Relaxed structures from a DFT study of one W atom on free-standing monolayer 1H-MoTe2 with two Te vacancies, one in each face and as close as they can be

They can include metastable forms and reference structures, such as a clean host or a free molecule. Learned potentials proposed many of the starting structures, and made any amorphous part.

A slab (Mo21Te40W, net moment 2 μB), relaxed in r2SCAN+rVV10:
62
Lattice="15.928 3.0653 0 -10.6187 12.2614 0 0 0 18" pbc="T T F"
Te 7.183 12.25 7.089
Te -1.762 3.021 7.183
Te 8.816 3.052 7.248
Te 12.415 3.079 7.213
Te -3.527 6.104 7.234
Te 7.023 6.098 7.224
Te 10.594 6.119 7.216
Te 5.287 9.204 7.24
Te 8.845 9.171 7.22
Te -7.189 12.159 7.215
Te 1.635 2.838 7.35
Te 5.22 3.004 7.265
Te -0.004 6.101 7.265
Te 3.479 6.06 7.261
Te -5.292 9.175 7.257
Te -1.747 9.188 7.258
Te 1.798 9.221 7.269
Te -3.581 12.243 7.255
Te -0.009 12.272 7.255
Te 3.627 12.423 7.31
Mo 7.023 4.059 9.032
Mo 10.614 4.1 9.021
Mo -5.304 7.109 9.025
Mo -1.771 7.133 9.048
Mo 5.271 7.127 9.027
Mo 8.809 7.123 9.013
Mo 12.373 7.11 9.015
Mo -3.526 10.203 9.048
Mo 7.086 10.233 8.999
Mo 3.574 10.283 9.039
Mo -5.39 13.209 9.044
Mo -1.8 13.268 9.047
Mo 5.613 13.342 9.016
Mo -0.1 4.05 9.065
Mo 3.443 4.003 9.061
Mo 14.15 4.09 9.068
Mo 1.756 7.149 9.056
Mo -7.099 10.163 9.051
Mo 0.019 10.236 9.055
Mo 1.713 13.364 9.056
Mo 1.662 0.704 9.161
W 5.125 15.15 10.495
Te 1.643 2.889 10.846
Te 5.245 3.011 10.824
Te 8.822 3.07 10.816
Te -3.545 6.089 10.826
Te 3.504 6.079 10.835
Te 7.036 6.107 10.819
Te 10.581 6.132 10.816
Te -5.288 9.147 10.826
Te -1.752 9.185 10.841
Te 1.81 9.232 10.836
Te 5.312 9.196 10.802
Te 8.829 9.167 10.803
Te -3.573 12.245 10.84
Te 3.651 12.455 10.789
Te -1.812 3.022 10.868
Te 12.383 3.102 10.867
Te -0.013 6.114 10.852
Te -7.122 12.171 10.911
Te 7.121 12.226 10.887
Te -0.017 12.277 10.854

A slab (Mo21Te40W, net moment 2 μB), relaxed in r2SCAN+rVV10:
62
Lattice="15.928 3.0653 0 -10.6187 12.2614 0 0 0 18" pbc="T T F"
Te 1.724 3.144 7.09
Te -1.63 3.009 7.21
Te 5.311 3.026 7.239
Te 3.561 6.124 7.219
Te 7.133 6.084 7.223
Te 1.785 9.206 7.234
Te 5.329 9.166 7.215
Te 8.874 9.161 7.246
Te 3.573 12.277 7.183
Te 7.051 12.264 7.211
Te 8.938 3.034 7.26
Te 12.649 3.048 7.348
Te -3.505 6.091 7.253
Te 0.008 6.142 7.256
Te 10.713 6.07 7.263
Te -5.315 9.168 7.253
Te -1.776 9.205 7.257
Te -7.265 12.241 7.309
Te -3.577 12.259 7.268
Te 0.025 12.258 7.263
Mo 1.562 1.236 9.017
Mo -3.438 4.04 9.042
Mo 0.053 4.082 9.05
Mo 3.52 4.07 8.998
Mo 7.118 4.052 9.026
Mo -5.283 7.12 9.045
Mo 5.351 7.118 9.012
Mo 8.898 7.104 9.03
Mo -1.766 7.157 9.046
Mo 1.803 7.164 9.024
Mo 0.015 10.212 9.047
Mo 3.583 10.211 9.014
Mo 7.067 10.193 9.019
Mo -5.385 13.265 9.038
Mo 10.737 4.033 9.059
Mo -7.121 10.113 9.054
Mo -3.566 10.211 9.053
Mo 1.849 13.201 9.063
Mo -1.762 13.259 9.055
Mo 5.31 13.261 9.068
Mo 14.483 4.143 9.157
W -10.386 12.178 10.496
Te 8.91 3.047 10.833
Te 12.603 3.029 10.844
Te 5.305 3.053 10.801
Te -3.511 6.096 10.837
Te 3.572 6.113 10.802
Te 7.118 6.091 10.817
Te 10.694 6.089 10.823
Te 0.029 6.158 10.825
Te 5.325 9.148 10.815
Te -1.771 9.202 10.84
Te 1.807 9.197 10.824
Te 8.856 9.156 10.815
Te -7.305 12.246 10.788
Te -3.593 12.264 10.835
Te -1.674 3.06 10.91
Te 1.776 3.103 10.885
Te -5.316 9.159 10.853
Te 0.019 12.244 10.851
Te 3.597 12.233 10.867
Te 7.049 12.224 10.865

A slab (Mo21Te40W), relaxed in r2SCAN+rVV10:
62
Lattice="15.928 3.0653 0 -10.6187 12.2614 0 0 0 18" pbc="T T F"
Te -1.708 3.002 7.179
Te 1.715 3.01 7.176
Te 5.286 3.049 7.196
Te 12.462 3.047 7.176
Te 8.862 3.065 7.188
Te -3.529 6.108 7.199
Te 0.002 6.133 7.208
Te 3.529 6.118 7.188
Te 7.078 6.132 7.175
Te 10.642 6.121 7.196
Te -5.311 9.192 7.208
Te -1.771 9.196 7.197
Te 1.782 9.219 7.198
Te 5.304 9.224 7.196
Te 8.841 9.211 7.188
Te -7.167 12.239 7.179
Te -3.567 12.263 7.199
Te -0.005 12.264 7.208
Te 3.561 12.348 7.179
Te 7.056 12.337 7.176
Mo -3.504 4.056 8.986
Mo 0.004 4.079 9
Mo 3.508 4.066 8.981
Mo 7.079 4.088 8.975
Mo 10.65 4.073 8.98
Mo -5.304 7.138 8.989
Mo -1.772 7.152 8.995
Mo 1.778 7.166 8.989
Mo 5.308 7.152 8.975
Mo 8.847 7.154 8.975
Mo -7.09 10.217 9
Mo -3.541 10.22 8.996
Mo 0 10.218 8.995
Mo 3.547 10.267 8.986
Mo 7.073 10.255 8.981
Mo -5.357 13.267 8.986
Mo -1.788 13.285 8.989
Mo 1.772 13.293 9
Mo 1.72 1.001 9.058
Mo 14.199 4.056 9.058
Mo 5.314 13.336 9.058
W -0.001 0.001 10.445
Te -1.733 3.031 10.825
Te 1.742 3.043 10.823
Te 5.298 3.062 10.765
Te 8.853 3.075 10.773
Te 12.419 3.055 10.822
Te -3.535 6.106 10.784
Te 0.008 6.141 10.785
Te 3.543 6.121 10.773
Te 7.078 6.132 10.77
Te 10.625 6.125 10.765
Te -5.307 9.183 10.785
Te -1.771 9.196 10.792
Te 1.787 9.215 10.784
Te 5.309 9.207 10.765
Te 8.836 9.198 10.773
Te -7.129 12.246 10.825
Te -3.566 12.269 10.784
Te -0.016 12.265 10.785
Te 3.549 12.312 10.825
Te 7.071 12.296 10.823

A slab (Mo21Te40W), relaxed in r2SCAN+rVV10:
62
Lattice="15.928 3.0653 0 -10.6187 12.2614 0 0 0 18" pbc="T T F"
Te -1.87 3.357 6.87
Te 1.646 2.797 7.131
Te 10.534 6.099 7.148
Te 0.024 6.24 7.073
Te 7.109 12.319 7.132
Te 5.261 3.006 7.17
Te 3.497 6.099 7.201
Te 7.017 6.128 7.208
Te -3.592 6.175 7.163
Te -5.297 9.199 7.206
Te -1.754 9.229 7.225
Te 8.813 9.209 7.222
Te 5.27 9.258 7.229
Te -7.117 12.191 7.183
Te -3.544 12.267 7.244
Te 8.85 3.063 7.27
Te 1.818 9.289 7.253
Te 0.038 12.322 7.253
Te 3.625 12.473 7.387
Te 12.72 3.215 7.727
Mo -0.594 1.212 8.015
Mo -0.038 4.166 8.79
Mo 3.465 3.976 8.938
Mo -1.75 7.113 8.948
Mo 12.257 7.133 8.907
Mo 1.665 0.629 8.995
Mo 6.979 4.064 8.992
Mo 8.822 7.133 8.995
Mo -5.312 7.167 8.995
Mo 1.728 7.157 8.977
Mo 5.262 7.174 8.994
Mo -7.069 10.193 9.017
Mo -3.554 10.208 9.02
Mo 0.009 10.261 9.032
Mo 7.052 10.27 9.004
Mo -5.378 13.259 9.011
Mo 5.603 13.506 9.027
Mo 10.552 4.19 9.075
Mo 3.582 10.316 9.059
Mo -1.767 13.265 9.057
Mo 1.656 13.276 9.195
W 14.515 2.926 9.874
Te -1.727 2.636 10.192
Te 1.623 2.873 10.619
Te -0.019 6.041 10.743
Te -3.52 6.072 10.742
Te 3.477 6.051 10.732
Te 5.198 3.041 10.784
Te 8.737 3.088 10.812
Te 7.017 6.125 10.776
Te 10.589 6.19 10.838
Te -1.764 9.142 10.775
Te -5.295 9.169 10.821
Te 1.791 9.211 10.798
Te 5.307 9.216 10.814
Te 8.824 9.202 10.773
Te -3.588 12.251 10.813
Te -7.136 12.19 10.874
Te -0.089 12.198 10.934
Te 7.111 12.289 10.861
Te 3.693 12.499 10.87
Te 12.071 2.998 11.13

A slab (Mo21Te40W), relaxed in r2SCAN+rVV10:
62
Lattice="15.928 3.0653 0 -10.6187 12.2614 0 0 0 18" pbc="T T F"
Te 3.394 12.159 7.028
Te 1.751 3.215 7.096
Te -5.303 9.155 7.135
Te -0.197 12.22 7.124
Te -1.625 3.025 7.153
Te 5.269 3.062 7.208
Te 8.893 3.058 7.232
Te -3.536 6.059 7.225
Te 7.084 6.137 7.232
Te 10.692 6.06 7.206
Te -0.021 6.202 7.175
Te 3.538 6.184 7.208
Te -1.846 9.186 7.205
Te 1.709 9.225 7.231
Te 5.293 9.248 7.183
Te 8.852 9.189 7.224
Te -3.707 12.267 7.225
Te 7.039 12.309 7.185
Te 12.716 3.002 7.331
Te -7.439 12.268 7.295
Mo 5.13 1.038 9.001
Mo 1.42 1.423 9
Mo 10.749 4.04 9
Mo 3.533 4.136 9
Mo 7.066 4.069 9
Mo 0.038 4.202 9
Mo 14.841 4.242 9
Mo 12.462 7.043 9
Mo -1.784 7.146 9
Mo 8.911 7.122 9
Mo -5.297 7.163 9
Mo 1.734 7.175 8.999
Mo 5.291 7.225 8.999
Mo -6.995 10.057 9.001
Mo -3.626 10.197 9.001
Mo 7.031 10.201 8.999
Mo -0.103 10.25 9
Mo 3.521 10.257 8.999
Mo -9.592 11.119 8.999
Mo 1.513 13.049 8.999
Mo -1.862 13.248 9
W 3.998 13.792 9.001
Te 12.716 3.002 10.669
Te -7.44 12.269 10.706
Te -1.624 3.025 10.847
Te 5.269 3.063 10.792
Te 8.894 3.058 10.768
Te -3.536 6.059 10.775
Te 7.084 6.137 10.767
Te 10.692 6.06 10.794
Te -0.02 6.202 10.825
Te 3.538 6.185 10.791
Te -1.845 9.186 10.795
Te 1.709 9.225 10.768
Te 5.293 9.248 10.815
Te 8.851 9.189 10.776
Te -3.706 12.267 10.776
Te 7.037 12.308 10.814
Te 1.751 3.216 10.904
Te -5.302 9.155 10.866
Te -0.196 12.22 10.874
Te 3.393 12.158 10.972

A slab (Mo21Te40W, net moment 2 μB), relaxed in r2SCAN+rVV10:
62
Lattice="15.928 3.0653 0 -10.6187 12.2614 0 0 0 18" pbc="T T F"
Te 3.395 12.144 7.028
Te 1.753 3.201 7.096
Te -5.3 9.141 7.135
Te -0.195 12.206 7.125
Te -1.623 3.011 7.153
Te 5.27 3.048 7.208
Te 8.895 3.044 7.232
Te -3.534 6.045 7.225
Te 10.694 6.045 7.206
Te 7.086 6.123 7.233
Te -0.019 6.188 7.175
Te 3.54 6.17 7.209
Te -1.843 9.172 7.205
Te 1.711 9.211 7.232
Te 5.295 9.234 7.184
Te 8.854 9.174 7.224
Te -3.705 12.253 7.224
Te 7.04 12.293 7.186
Te 12.718 2.987 7.331
Te -7.438 12.254 7.294
Mo 5.131 1.023 9
Mo 1.422 1.409 9
Mo 10.75 4.025 9
Mo 3.535 4.122 9
Mo 7.068 4.054 9
Mo 0.04 4.188 9
Mo 14.843 4.228 9
Mo 12.464 7.029 9
Mo -5.295 7.149 9
Mo -1.782 7.132 9
Mo 8.913 7.108 9
Mo 1.735 7.161 9
Mo 5.293 7.21 9
Mo -6.993 10.043 9
Mo -3.624 10.183 9
Mo -0.101 10.236 9
Mo 3.523 10.243 9
Mo 7.033 10.186 9
Mo -9.59 11.104 9
Mo 1.515 13.035 9
Mo -1.86 13.234 9
W 4 13.777 9
Te 12.718 2.987 10.669
Te -7.438 12.254 10.706
Te -1.623 3.011 10.847
Te 5.27 3.048 10.792
Te 8.895 3.044 10.768
Te -3.534 6.045 10.775
Te 10.694 6.045 10.794
Te 7.086 6.123 10.767
Te -0.019 6.188 10.825
Te 3.54 6.17 10.792
Te -1.843 9.172 10.795
Te 1.711 9.211 10.769
Te 5.295 9.234 10.816
Te 8.854 9.174 10.776
Te -3.705 12.253 10.776
Te 7.04 12.293 10.814
Te 1.753 3.201 10.904
Te -5.301 9.141 10.866
Te -0.195 12.206 10.875
Te 3.396 12.144 10.972

A slab (Mo21Te40W), relaxed in r2SCAN+rVV10:
62
Lattice="15.928 3.0653 0 -10.6187 12.2614 0 0 0 18" pbc="T T F"
Te 3.325 12.042 6.872
Te 1.67 3.052 7.138
Te 12.676 3.087 7.131
Te -0.124 12.233 7.082
Te 5.248 3.001 7.221
Te 8.876 3.044 7.197
Te -1.727 3.091 7.161
Te -3.575 6.136 7.247
Te -0.038 6.147 7.203
Te 3.514 6.093 7.219
Te 7.085 6.08 7.206
Te 10.67 6.12 7.168
Te 1.733 9.136 7.17
Te 5.35 9.144 7.15
Te -1.835 9.199 7.225
Te -5.417 9.207 7.263
Te 8.821 9.203 7.267
Te -3.666 12.257 7.258
Te -7.33 12.228 7.385
Te 6.729 12.507 7.807
W 4.497 14.188 8.126
Mo 1.701 13.203 8.807
Mo 10.727 4.077 8.934
Mo 3.595 10.122 8.916
Mo 1.377 1.132 9.017
Mo 3.482 4.034 8.998
Mo 7.057 4.034 8.989
Mo -0.02 4.111 9.01
Mo 14.493 4.229 8.986
Mo 1.731 7.143 8.995
Mo 5.308 7.138 8.991
Mo 8.892 7.081 8.989
Mo 12.417 7.114 9.008
Mo -1.782 7.153 9.02
Mo -3.608 10.203 9.038
Mo -0.008 10.256 8.953
Mo -1.777 13.25 8.98
Mo 5.176 1.016 9.057
Mo -5.331 7.17 9.062
Mo 6.999 10.1 9.082
Mo -7.037 10.138 9.214
Mo 6.072 14.201 9.989
Te 3.837 12.484 10.265
Te 12.6 3.04 10.619
Te 8.924 3.057 10.731
Te 1.781 9.24 10.743
Te 1.693 3.062 10.838
Te 5.267 3.058 10.81
Te 10.67 6.048 10.778
Te -3.536 6.1 10.812
Te 3.516 6.101 10.771
Te 7.087 6.079 10.77
Te -0.012 6.156 10.818
Te 5.244 9.134 10.837
Te 8.86 9.083 10.819
Te -1.753 9.228 10.782
Te -3.589 12.277 10.797
Te 0.054 12.29 10.753
Te -1.713 3.068 10.882
Te -5.232 9.151 10.947
Te -7.369 12.287 10.871
Te 7.28 12.011 11.128

A slab (Mo21Te40W, net moment 2 μB), relaxed in r2SCAN+rVV10:
62
Lattice="15.928 3.0653 0 -10.6187 12.2614 0 0 0 18" pbc="T T F"
Te -1.778 3.075 6.945
Te -6.878 12.089 6.925
Te 1.696 2.825 7.049
Te 0.027 6.204 7.036
Te 5.261 3.025 7.091
Te -3.532 6.077 7.097
Te 10.52 6.078 7.121
Te -5.236 9.099 7.098
Te -3.508 12.214 7.125
Te -0.056 12.228 7.133
Te 7.079 12.404 7.102
Te 8.793 3.033 7.228
Te 3.495 6.122 7.157
Te 6.989 6.16 7.152
Te -1.747 9.172 7.156
Te 8.787 9.219 7.186
Te 1.822 9.303 7.206
Te 5.244 9.338 7.186
Te 12.333 3.104 7.271
Te 3.637 12.72 7.443
Mo -0.216 1.495 8.57
Mo 2.073 0.52 8.796
Mo -0.08 4.203 8.812
Mo 3.474 3.977 8.866
Mo 6.945 4.089 8.933
Mo -5.264 7.111 8.923
Mo -1.741 7.084 8.903
Mo 8.791 7.125 8.944
Mo 12.292 7.073 8.851
Mo 1.724 7.162 8.935
Mo 5.25 7.226 8.949
Mo -6.96 10.15 8.91
Mo -3.551 10.174 8.932
Mo -5.292 13.242 8.896
Mo 10.545 4.103 9.02
Mo -0.016 10.23 8.974
Mo 7.021 10.347 8.954
Mo 3.557 10.411 9.01
Mo -1.809 13.185 8.982
Mo 5.804 13.807 8.99
Mo 1.441 13.277 9.076
W 14.013 2.861 9.299
Te -1.815 2.71 10.447
Te 1.597 2.713 10.478
Te 5.188 3.012 10.704
Te 8.693 3.04 10.731
Te -3.502 6.013 10.688
Te -0.01 6.073 10.745
Te 3.474 6.05 10.676
Te 6.992 6.147 10.733
Te -5.251 9.103 10.747
Te -1.782 9.112 10.715
Te 1.795 9.238 10.74
Te 8.812 9.223 10.694
Te 3.665 12.642 10.739
Te 10.577 6.166 10.759
Te 5.281 9.297 10.757
Te -6.977 12.135 10.797
Te -3.591 12.203 10.75
Te 7.143 12.395 10.804
Te -0.159 12.142 10.888
Te 12.017 2.984 11.075

A slab (Mo21Te40W, net moment 2 μB), relaxed in r2SCAN+rVV10:
62
Lattice="15.928 3.0653 0 -10.6187 12.2614 0 0 0 18" pbc="T T F"
Te 3.254 12.013 6.913
Te -0.24 12.18 7.119
Te -1.609 3.04 7.202
Te 1.748 3.218 7.218
Te 10.696 6.057 7.245
Te 1.665 9.144 7.247
Te -5.417 9.154 7.25
Te 5.33 9.188 7.237
Te 5.251 3.041 7.314
Te 8.884 3.033 7.27
Te 12.755 2.988 7.266
Te -3.567 6.057 7.299
Te 3.539 6.146 7.291
Te 7.097 6.099 7.297
Te -0.042 6.183 7.257
Te -1.911 9.165 7.254
Te 8.803 9.198 7.332
Te -3.743 12.254 7.307
Te -7.486 12.274 7.53
Te 6.733 12.399 7.558
W 4.155 13.779 8.698
Mo 1.563 13.008 8.925
Mo 10.783 4.007 8.993
Mo 14.861 4.242 9.016
Mo -0.127 10.226 9.01
Mo 3.509 10.189 8.978
Mo -1.842 13.221 9.035
Mo 5.154 1.041 9.134
Mo 7.078 4.042 9.072
Mo 3.541 4.133 9.119
Mo 0.019 4.201 9.101
Mo 12.472 7.02 9.054
Mo -5.321 7.139 9.095
Mo -1.808 7.142 9.066
Mo 8.918 7.087 9.065
Mo 1.725 7.153 9.07
Mo 5.303 7.184 9.067
Mo -3.667 10.184 9.072
Mo 6.981 10.167 9.142
Mo 1.495 1.53 9.216
Mo -7.045 10.057 9.186
Mo -9.448 11.318 9.448
Te 12.81 2.923 10.558
Te 3.525 12.226 10.738
Te 8.951 3.029 10.793
Te -3.541 6.028 10.842
Te 10.717 5.993 10.829
Te 7.102 6.108 10.838
Te -1.849 9.195 10.843
Te 1.704 9.244 10.79
Te -1.634 2.976 10.908
Te 5.302 3.075 10.904
Te -0.045 6.224 10.904
Te 3.544 6.198 10.878
Te 8.845 9.132 10.872
Te 5.229 9.199 10.884
Te -3.647 12.25 10.854
Te -0.107 12.215 10.862
Te -5.29 9.118 10.969
Te -7.333 12.307 10.959
Te 1.752 3.323 11.087
Te 7.081 12.224 11.061
